Relaxed point defects in YZr3N4 (Pm-3m)

Each is one defect in a periodic cell, named by the atoms that it adds and removes. Nearby atoms may have rearranged, and its site needn't be the most stable one. Unless it was free, the lattice is the bulk crystal's, which may come from another functional.

One interstitial N atom (N33Y8Zr24), relaxed in r2SCAN with the lattice free:
65
Lattice="9.3622 0.0171 0.0171 0.0171 9.3622 0.0171 0.0171 0.0171 9.3622" pbc="T T T"
Y 0.024 0.022 0.019
N 4.663 2.356 0.029
N 2.359 4.66 0.029
Zr 7.033 7.031 0.043
N 1.281 1.278 1.275
N 4.663 0.032 2.353
Zr 4.727 2.375 2.372
N 7.07 2.353 2.35
Zr 9.357 2.388 2.385
N 0.035 4.66 2.353
Zr 2.378 4.724 2.372
N 4.713 4.711 2.358
Zr 7.031 4.737 2.359
Zr 4.739 7.028 2.359
N 7.032 7.029 2.369
Zr 9.32 7.027 2.361
N 2.356 7.068 2.35
Zr 7.029 9.318 2.361
Zr 2.39 9.354 2.385
N 9.164 9.162 2.475
N 2.625 2.622 2.619
N 2.359 0.032 4.658
N 0.035 2.356 4.658
Zr 2.378 2.375 4.721
N 4.713 2.361 4.708
Zr 7.031 2.362 4.734
N 2.363 4.711 4.708
Y 4.711 4.709 4.706
N 7.044 4.694 4.691
Y 9.378 4.712 4.709
Zr 2.365 7.028 4.734
N 4.697 7.041 4.691
Zr 7.027 7.025 4.678
N 9.365 7.042 4.721
Y 4.714 9.375 4.709
N 7.044 9.363 4.721
Y 9.382 9.38 4.709
Zr 7.033 0.046 7.028
Zr 4.739 2.362 7.026
N 7.032 2.372 7.027
Zr 9.32 2.364 7.024
Zr 2.365 4.737 7.026
N 4.697 4.694 7.038
Zr 7.027 4.681 7.022
N 9.365 4.723 7.039
Zr 0.048 7.031 7.028
N 2.375 7.029 7.027
Zr 4.683 7.025 7.022
N 7.048 7.046 7.043
Zr 2.367 9.318 7.024
N 4.726 9.363 7.039
N 2.356 2.353 7.065
N 9.375 9.373 7.057
N 9.164 2.478 9.159
N 2.48 9.162 9.159
Zr 7.029 2.364 9.315
Zr 2.367 7.027 9.315
Zr 2.39 2.388 9.351
Y 4.714 4.712 9.372
N 7.044 4.723 9.36
Y 9.382 4.712 9.377
N 4.726 7.042 9.36
N 9.375 7.06 9.37
Y 4.714 9.38 9.377
N 7.062 9.373 9.37
